Relaxed structures: Im-3m Ir3Ge7(100) on I-42m Cu2CdGeTe4(001)

1 cell of Ir3Ge7(100) on 2 of Cu2CdGeTe4(001), with [001] along [110]; the film is strained by +0.3% and +0.3% in the plane and +0.0% along its normal. The learned potential PET-MAD placed the film on the substrate, for up to three pairs of terminations. DFT then relaxed up to 6 Å on each side of the interface, with the rest of the substrate held and the rest of the film rigid, and the same atoms of each slab alone.

The interface (8 Cd, 16 Cu, 50 Ge, 18 Ir and 32 Te atoms), relaxed in r2SCAN+rVV10:
124
Lattice="6.1527 6.1527 0 -6.1527 6.1527 0 0 0 50.4" pbc="T T F"
Te -1.225 1.585 7.219
Te 1.264 4.595 7.22
Cu -3.073 6.184 7.178
Cu 3.08 6.184 7.178
Te -1.225 7.737 7.219
Te 1.264 10.747 7.22
Cd -3.078 9.22 8.794
Cd 3.074 9.22 8.794
Ge -0.003 6.15 8.91
Ge 6.15 6.15 8.91
Te -1.479 4.692 10.517
Te 4.674 4.692 10.517
Te -4.682 7.609 10.519
Te 1.471 7.609 10.519
Cu 0 3.076 11.852
Cu -3.076 6.153 11.852
Cu 3.076 6.153 11.852
Cu 0 9.229 11.852
Te -1.626 1.626 13.192
Te -4.527 4.527 13.192
Te 1.626 4.527 13.192
Te -1.626 7.779 13.192
Cd 0 0 14.836
Ge -3.076 3.076 14.836
Ge 3.076 3.076 14.836
Cd 0 6.153 14.836
Te 1.626 1.626 16.48
Te -1.626 4.527 16.48
Te 4.527 4.527 16.48
Te 1.626 7.779 16.48
Cu 0 3.076 17.821
Cu -3.076 6.153 17.821
Cu 3.076 6.153 17.821
Cu 0 9.229 17.821
Te -1.45 1.45 19.161
Te -4.702 4.702 19.161
Te 1.45 4.702 19.161
Te -1.45 7.603 19.161
Ge 0 0 20.805
Cd -3.076 3.076 20.805
Cd 3.076 3.076 20.805
Ge 0 6.153 20.805
Te 1.45 1.45 22.449
Te -1.45 4.702 22.449
Te 4.702 4.702 22.449
Te 1.45 7.603 22.449
Cu 0 3.076 23.79
Cu -3.076 6.153 23.79
Cu 3.076 6.153 23.79
Cu 0 9.229 23.79
Te -1.602 1.611 25.145
Te -4.493 4.495 25.097
Te 1.595 4.55 25.14
Te -1.639 7.799 25.116
Cd -5.99 6.189 26.733
Ge -3.057 3.078 26.813
Ge 3.114 3.159 26.784
Cd 0.049 6.267 26.776
Te 4.26 5.014 28.347
Te -4.353 7.767 28.413
Te -1.69 4.709 28.547
Te 1.607 7.866 28.472
Cu 0.327 9.827 29.388
Cu -0.035 3.049 29.458
Ge -3.929 4.439 30.801
Ir -1.645 10.523 30.821
Ge -1.589 2.032 30.927
Ge 0.972 4.617 30.919
Ge -1.469 6.577 30.91
Ge -3.221 8.794 31.268
Ge -0.014 9.091 32.019
Ge 0.027 12.182 31.959
Ge 3.115 6 32.08
Ir 0.581 2.41 32.235
Ir -3.595 6.514 32.232
Ir 0.572 6.618 32.32
Ir 2.566 8.563 32.302
Ge 0.576 4.486 33.644
Ir -1.398 10.76 33.555
Ge -1.481 2.496 33.652
Ge -3.537 4.486 33.654
Ge -1.531 6.589 33.666
Ge -4.534 7.615 34.319
Ge 1.59 7.606 34.41
Ge 2.696 4.538 35.04
Ge -1.468 8.712 35.043
Ir -1.47 4.539 35.148
Ge 4.692 6.578 35.077
Ge 0.563 10.697 35.084
Ge 0.068 3.002 36.528
Ge -3.006 6.081 36.528
Ge 0.077 6.075 36.528
Ir -5.528 6.634 36.528
Ir 2.59 6.628 36.527
Ir -3.557 8.599 36.528
Ir 0.626 8.606 36.529
Ge 3.149 9.154 36.531
Ir -1.471 4.541 37.906
Ge 2.651 4.535 37.969
Ge 4.685 6.573 37.964
Ge -1.466 8.661 37.971
Ge 0.565 10.692 37.968
Ge -4.543 7.611 38.706
Ge 1.607 7.611 38.708
Ir -1.467 10.699 39.278
Ge -1.468 2.442 39.438
Ge -3.564 4.532 39.442
Ge 0.628 4.53 39.442
Ge -1.466 6.633 39.44
Ir 0.611 2.452 40.781
Ir -3.547 6.614 40.781
Ir 0.617 6.613 40.778
Ir 2.611 8.604 40.788
Ge -5.928 6.216 41.535
Ge 2.995 6.212 41.545
Ge -3.164 8.978 41.602
Ge 0.233 8.974 41.606
Ir -1.462 10.668 41.749
Ge -1.464 6.435 42.348
Ge -1.466 2.612 42.35
Ge -3.4 4.537 42.357
Ge 0.472 4.531 42.362
Ge -4.569 7.584 43.217
Ge 1.616 7.567 43.223

The strained slab of Im-3m Ir3Ge7(100) alone (42 Ge and 18 Ir atoms), relaxed in r2SCAN+rVV10:
60
Lattice="6.1527 6.1527 0 -6.1527 6.1527 0 0 0 25.6" pbc="T T F"
Ge -1.542 2.604 6.642
Ge -3.547 4.554 6.625
Ge 0.393 4.554 6.577
Ge -1.541 6.494 6.635
Ir 4.528 4.545 7.043
Ge -3.273 8.984 7.323
Ge 2.888 6.27 7.35
Ge -6.048 6.193 7.636
Ge 0.11 9.06 7.61
Ir 0.552 2.451 8.084
Ir -3.634 6.645 8.101
Ir 0.554 6.657 8.082
Ir 2.518 8.616 8.105
Ge -1.528 2.466 9.445
Ge 0.593 4.556 9.406
Ge -1.528 6.653 9.44
Ge -3.581 4.556 9.456
Ir -1.422 10.718 9.504
Ge 1.575 7.617 10.182
Ge -4.573 7.654 10.18
Ir -1.477 4.562 10.93
Ge 2.686 4.559 10.915
Ge 4.679 6.563 10.938
Ge -1.47 8.716 10.937
Ge 0.551 10.717 10.95
Ge -3.013 3.022 12.361
Ge 0.059 3.023 12.358
Ge -3.015 6.103 12.358
Ge 0.068 6.097 12.359
Ir 2.581 6.649 12.357
Ir -5.537 6.656 12.358
Ir -3.566 8.62 12.359
Ir 0.617 8.627 12.359
Ir -1.48 4.562 13.736
Ge 2.642 4.556 13.8
Ge 4.676 6.595 13.794
Ge -1.476 8.683 13.801
Ge 0.556 10.713 13.798
Ge -4.553 7.632 14.536
Ge 1.598 7.632 14.538
Ir -1.477 10.72 15.108
Ge -1.477 2.464 15.269
Ge -3.573 4.553 15.273
Ge 0.619 4.552 15.272
Ge -1.475 6.654 15.27
Ir 0.602 2.473 16.611
Ir -3.556 6.636 16.611
Ir 0.608 6.634 16.608
Ir 2.602 8.626 16.619
Ge -5.937 6.238 17.365
Ge 2.986 6.234 17.375
Ge -3.173 8.999 17.432
Ge 0.224 8.996 17.436
Ir -1.471 10.689 17.579
Ge -1.475 2.634 18.18
Ge -3.409 4.558 18.187
Ge 0.463 4.552 18.192
Ge -1.473 6.456 18.179
Ge -4.578 7.605 19.047
Ge 1.607 7.588 19.053

The interface (8 Cd, 16 Cu, 50 Ge, 18 Ir and 32 Te atoms), relaxed in r2SCAN+rVV10:
124
Lattice="6.1527 6.1527 0 -6.1527 6.1527 0 0 0 50.4" pbc="T T F"
Te -1.225 1.585 7.214
Te 1.264 4.595 7.216
Cu -3.073 6.184 7.174
Cu 3.08 6.184 7.174
Te -1.225 7.737 7.214
Te 1.264 10.747 7.216
Cd -3.078 9.22 8.789
Cd 3.074 9.22 8.789
Ge -0.003 6.15 8.905
Ge 6.15 6.15 8.905
Te -1.479 4.692 10.512
Te 4.674 4.692 10.512
Te -4.682 7.609 10.515
Te 1.471 7.609 10.515
Cu 0 3.076 11.847
Cu -3.076 6.153 11.847
Cu 3.076 6.153 11.847
Cu 0 9.229 11.847
Te -1.626 1.626 13.187
Te -4.527 4.527 13.187
Te 1.626 4.527 13.187
Te -1.626 7.779 13.187
Cd 0 0 14.831
Ge -3.076 3.076 14.831
Ge 3.076 3.076 14.831
Cd 0 6.153 14.831
Te 1.626 1.626 16.475
Te -1.626 4.527 16.475
Te 4.527 4.527 16.475
Te 1.626 7.779 16.475
Cu 0 3.076 17.816
Cu -3.076 6.153 17.816
Cu 3.076 6.153 17.816
Cu 0 9.229 17.816
Te -1.45 1.45 19.156
Te -4.702 4.702 19.156
Te 1.45 4.702 19.156
Te -1.45 7.603 19.156
Ge 0 0 20.8
Cd -3.076 3.076 20.8
Cd 3.076 3.076 20.8
Ge 0 6.153 20.8
Te 1.45 1.45 22.444
Te -1.45 4.702 22.444
Te 4.702 4.702 22.444
Te 1.45 7.603 22.444
Cu 0 3.076 23.785
Cu -3.076 6.153 23.785
Cu 3.076 6.153 23.785
Cu 0 9.229 23.785
Te -1.612 1.621 25.073
Te -4.539 4.538 25.142
Te 1.616 4.52 25.112
Te -1.632 7.803 25.116
Cd -0.034 6.128 26.709
Ge 3.033 3.042 26.806
Cd 6.107 6.178 26.81
Ge 3.096 9.196 26.769
Te -1.638 4.587 28.435
Te 4.259 4.693 28.382
Te -3.947 7.198 28.397
Te 1.531 7.768 28.544
Ge -0.769 1.679 29.202
Cu -0.177 9.364 29.463
Cu 0.437 3.817 29.641
Ir 1.208 1.657 30.725
Ge 1.278 5.659 30.87
Ge 3.437 7.845 30.912
Ge -1.046 7.769 30.979
Ge 1.329 10.39 30.956
Ge 2.805 3.251 31.896
Ge -3.34 6.324 31.992
Ge 5.826 6.28 32.017
Ge -0.302 3.24 32.081
Ir -2.812 3.743 32.342
Ir 3.323 5.77 32.316
Ir -0.831 9.902 32.315
Ir -0.848 5.737 32.352
Ir 1.246 1.678 33.485
Ge 1.248 5.759 33.691
Ge -0.798 7.834 33.709
Ge 3.313 7.823 33.72
Ge 1.244 9.852 33.682
Ge -1.835 4.743 34.443
Ge 4.317 4.743 34.397
Ge -0.751 1.668 35.092
Ge 1.259 3.681 35.079
Ge -4.903 5.801 35.062
Ge -2.901 7.821 35.069
Ir 1.25 7.817 35.187
Ir -0.838 3.761 36.561
Ir 3.349 3.754 36.56
Ir -2.809 5.725 36.561
Ir 5.313 5.732 36.561
Ge -0.281 6.281 36.56
Ge 2.791 6.28 36.563
Ge -0.29 9.354 36.561
Ge 2.793 9.36 36.561
Ir 1.257 7.82 37.943
Ge -0.774 1.667 38.008
Ge 1.253 3.694 38.004
Ge -4.898 5.789 38.006
Ge -2.867 7.813 38.005
Ge -1.82 4.736 38.73
Ge 4.33 4.74 38.738
Ir 1.258 1.667 39.324
Ge 1.253 5.726 39.472
Ge -0.839 7.821 39.475
Ge 3.344 7.814 39.476
Ge 1.242 9.91 39.472
Ir -2.822 3.753 40.807
Ir -0.835 5.734 40.807
Ir 3.33 5.735 40.814
Ir -0.837 9.902 40.809
Ge -0.451 3.352 41.492
Ge -3.222 6.132 41.464
Ge 2.938 3.353 41.607
Ge 5.7 6.115 41.648
Ir 1.235 1.664 41.808
Ge 1.245 5.868 42.361
Ge -0.706 7.812 42.372
Ge 3.2 7.825 42.372
Ge 1.251 9.75 42.369
Ge 4.329 4.705 43.263

The strained slab of Im-3m Ir3Ge7(100) alone (42 Ge and 18 Ir atoms), relaxed in r2SCAN+rVV10:
60
Lattice="6.1527 6.1527 0 -6.1527 6.1527 0 0 0 26.88" pbc="T T F"
Ge -0.579 1.632 6.77
Ge 1.335 5.81 7.808
Ge -0.719 7.806 7.819
Ge 1.337 9.804 7.807
Ge 3.21 7.809 7.891
Ir 1.387 1.655 8.045
Ge 3.027 3.37 8.477
Ge -3.124 6.091 8.474
Ge -0.244 3.27 9.117
Ge 5.907 6.194 9.125
Ir -2.728 3.756 9.318
Ir -0.763 5.719 9.29
Ir 3.421 5.706 9.317
Ir -0.762 9.896 9.286
Ge 1.314 5.742 10.648
Ge -0.809 7.81 10.618
Ge 1.313 9.874 10.647
Ir 1.102 1.651 10.679
Ge 3.345 7.807 10.684
Ge 4.319 4.691 11.389
Ge -1.835 4.773 11.392
Ge 1.229 3.669 12.102
Ge -4.927 5.791 12.105
Ge -2.957 7.807 12.069
Ge -0.824 1.657 12.167
Ir 1.241 7.809 12.163
Ir -0.855 3.75 13.559
Ir 3.332 3.743 13.558
Ir -2.826 5.714 13.559
Ir 5.296 5.721 13.56
Ge -0.298 6.27 13.559
Ge 2.774 6.269 13.562
Ge -0.307 9.343 13.559
Ge 2.775 9.349 13.559
Ir 1.24 7.809 14.941
Ge -0.791 1.656 15.007
Ge 1.236 3.683 15.002
Ge -4.915 5.778 15.004
Ge -2.884 7.802 15.003
Ge -1.837 4.726 15.728
Ge 4.313 4.729 15.736
Ir 1.241 1.656 16.322
Ge 1.236 5.715 16.47
Ge -0.856 7.81 16.473
Ge 3.327 7.803 16.474
Ge 1.225 9.899 16.47
Ir -2.839 3.743 17.805
Ir -0.853 5.724 17.805
Ir 3.313 5.724 17.812
Ir -0.854 9.891 17.807
Ge -0.468 3.342 18.491
Ge -3.24 6.121 18.462
Ge 2.921 3.342 18.605
Ge 5.683 6.105 18.646
Ir 1.218 1.653 18.806
Ge 1.228 5.858 19.36
Ge -0.723 7.802 19.37
Ge 3.183 7.814 19.37
Ge 1.234 9.739 19.368
Ge 4.312 4.694 20.261

The interface (8 Cd, 16 Cu, 50 Ge, 18 Ir and 32 Te atoms), relaxed in r2SCAN+rVV10:
124
Lattice="6.1527 6.1527 0 -6.1527 6.1527 0 0 0 50.4" pbc="T T F"
Te -1.225 1.585 7.537
Te 1.264 4.595 7.539
Cu -3.073 6.184 7.497
Cu 3.08 6.184 7.497
Te -1.225 7.737 7.537
Te 1.264 10.747 7.539
Cd -3.078 9.22 9.112
Cd 3.074 9.22 9.112
Ge -0.003 6.15 9.228
Ge 6.15 6.15 9.228
Te -1.479 4.692 10.836
Te 4.674 4.692 10.836
Te -4.682 7.609 10.838
Te 1.471 7.609 10.838
Cu 0 3.076 12.17
Cu -3.076 6.153 12.17
Cu 3.076 6.153 12.17
Cu 0 9.229 12.17
Te -1.626 1.626 13.511
Te -4.527 4.527 13.511
Te 1.626 4.527 13.511
Te -1.626 7.779 13.511
Cd 0 0 15.155
Ge -3.076 3.076 15.155
Ge 3.076 3.076 15.155
Cd 0 6.153 15.155
Te 1.626 1.626 16.799
Te -1.626 4.527 16.799
Te 4.527 4.527 16.799
Te 1.626 7.779 16.799
Cu 0 3.076 18.139
Cu -3.076 6.153 18.139
Cu 3.076 6.153 18.139
Cu 0 9.229 18.139
Te -1.45 1.45 19.48
Te -4.702 4.702 19.48
Te 1.45 4.702 19.48
Te -1.45 7.603 19.48
Ge 0 0 21.124
Cd -3.076 3.076 21.124
Cd 3.076 3.076 21.124
Ge 0 6.153 21.124
Te 1.45 1.45 22.768
Te -1.45 4.702 22.768
Te 4.702 4.702 22.768
Te 1.45 7.603 22.768
Cu 0 3.076 24.108
Cu -3.076 6.153 24.108
Cu 3.076 6.153 24.108
Cu 0 9.229 24.108
Te 1.604 4.57 25.423
Te 4.582 7.718 25.413
Te -1.697 7.857 25.459
Te 1.627 10.666 25.467
Cd 0.007 6.274 27.017
Ge 3.138 9.162 27.046
Ge 3.011 3.14 27.193
Cd 6.061 6.095 27.169
Te -1.572 4.509 28.602
Te 1.914 7.502 28.771
Te -4.503 7.585 28.832
Te -1.086 10.106 28.812
Cu 0.181 3.123 30.012
Ge 2.116 4.883 30.134
Cu 1.27 9.297 30.516
Ge -5.089 5.571 30.657
Ge 4.428 7.777 31.208
Ir 4.284 4.581 31.268
Ge -1.802 7.109 31.363
Ge -3.005 4.476 31.709
Ge -0.377 4.598 31.742
Ge 2.788 3.014 32.612
Ge 2.753 6.123 32.607
Ge -0.21 9.18 32.581
Ge 5.901 6.151 32.792
Ir 0.31 2.502 32.906
Ir -3.885 6.617 32.891
Ir 0.303 6.663 32.928
Ir 2.289 8.616 32.917
Ir 4.359 4.567 34.034
Ge -1.783 2.539 34.224
Ge -3.894 4.552 34.309
Ge 0.313 4.575 34.344
Ge -1.795 6.627 34.254
Ge 1.3 1.505 34.992
Ge 1.279 7.668 35.01
Ge 2.393 4.576 35.691
Ge 4.359 6.623 35.665
Ge -1.789 8.69 35.655
Ge 0.193 10.727 35.697
Ir -1.795 4.575 35.76
Ir 0.3 0.519 37.143
Ir 2.271 2.483 37.143
Ge -0.257 3.039 37.143
Ge -3.33 6.118 37.143
Ge -0.247 6.112 37.143
Ir 2.266 6.665 37.142
Ir 0.302 8.643 37.144
Ge 2.824 9.191 37.146
Ir -1.795 4.579 38.532
Ge 2.337 4.572 38.596
Ge 4.361 6.598 38.593
Ge -1.791 8.706 38.597
Ge 0.231 10.729 38.597
Ge 1.282 1.495 39.308
Ge 1.285 7.651 39.308
Ir 4.359 4.578 39.93
Ge -1.79 2.485 40.048
Ge -3.881 4.577 40.053
Ge 0.298 4.574 40.052
Ge -1.79 6.666 40.052
Ir 0.298 2.487 41.378
Ir -3.879 6.667 41.382
Ir 0.299 6.665 41.378
Ir 2.276 8.64 41.381
Ge -0.097 0.109 42.091
Ge 2.675 2.886 42.085
Ge 2.676 6.257 42.071
Ge -0.103 9.034 42.088
Ir 4.369 4.574 42.43
Ge -1.789 2.603 42.917
Ge -3.757 4.579 42.928
Ge 0.186 4.576 42.926
Ge -1.786 6.536 42.934

The strained slab of Im-3m Ir3Ge7(100) alone (42 Ge and 18 Ir atoms), relaxed in r2SCAN+rVV10:
60
Lattice="6.1527 6.1527 0 -6.1527 6.1527 0 0 0 25.92" pbc="T T F"
Ge 2.356 4.572 6.624
Ge 0.299 10.726 6.647
Ir 4.396 4.576 7.784
Ge -1.752 2.436 7.885
Ge -1.751 6.718 7.886
Ge -3.612 4.576 8.035
Ge 0.124 4.576 8.035
Ge 2.841 2.997 9.065
Ge 2.841 6.156 9.064
Ge 5.96 6.154 9.066
Ge -0.192 9.15 9.068
Ir 0.352 2.487 9.409
Ir -3.856 6.664 9.409
Ir 0.352 6.664 9.409
Ir 2.296 8.64 9.41
Ir 4.401 4.575 10.543
Ge -1.752 2.526 10.734
Ge -1.752 6.627 10.735
Ge -3.847 4.576 10.782
Ge 0.341 4.576 10.781
Ge 1.324 1.499 11.501
Ge 1.323 7.653 11.502
Ge 4.399 6.596 12.127
Ge -1.751 8.708 12.129
Ir -1.753 4.576 12.242
Ge 2.41 4.573 12.15
Ge 0.239 10.73 12.152
Ir 0.339 0.517 13.624
Ir 2.31 2.481 13.624
Ge -0.218 3.037 13.623
Ge -3.291 6.116 13.624
Ge -0.208 6.11 13.624
Ir 2.304 6.663 13.623
Ir 0.341 8.641 13.624
Ge 2.863 9.189 13.626
Ir -1.756 4.577 15.013
Ge 2.376 4.57 15.076
Ge 4.4 6.596 15.074
Ge -1.752 8.704 15.077
Ge 0.27 10.727 15.078
Ge 1.321 1.494 15.789
Ge 1.324 7.649 15.788
Ir 4.398 4.576 16.411
Ge -1.751 2.483 16.529
Ge -3.843 4.575 16.534
Ge 0.337 4.572 16.532
Ge -1.751 6.664 16.532
Ir 0.336 2.486 17.859
Ir -3.84 6.665 17.863
Ir 0.338 6.663 17.858
Ir 2.314 8.638 17.862
Ge -0.058 0.107 18.572
Ge 2.714 2.885 18.565
Ge 2.714 6.255 18.552
Ge -0.064 9.033 18.569
Ir 4.407 4.572 18.91
Ge -1.75 2.601 19.398
Ge -3.718 4.577 19.408
Ge 0.225 4.574 19.407
Ge -1.747 6.534 19.415
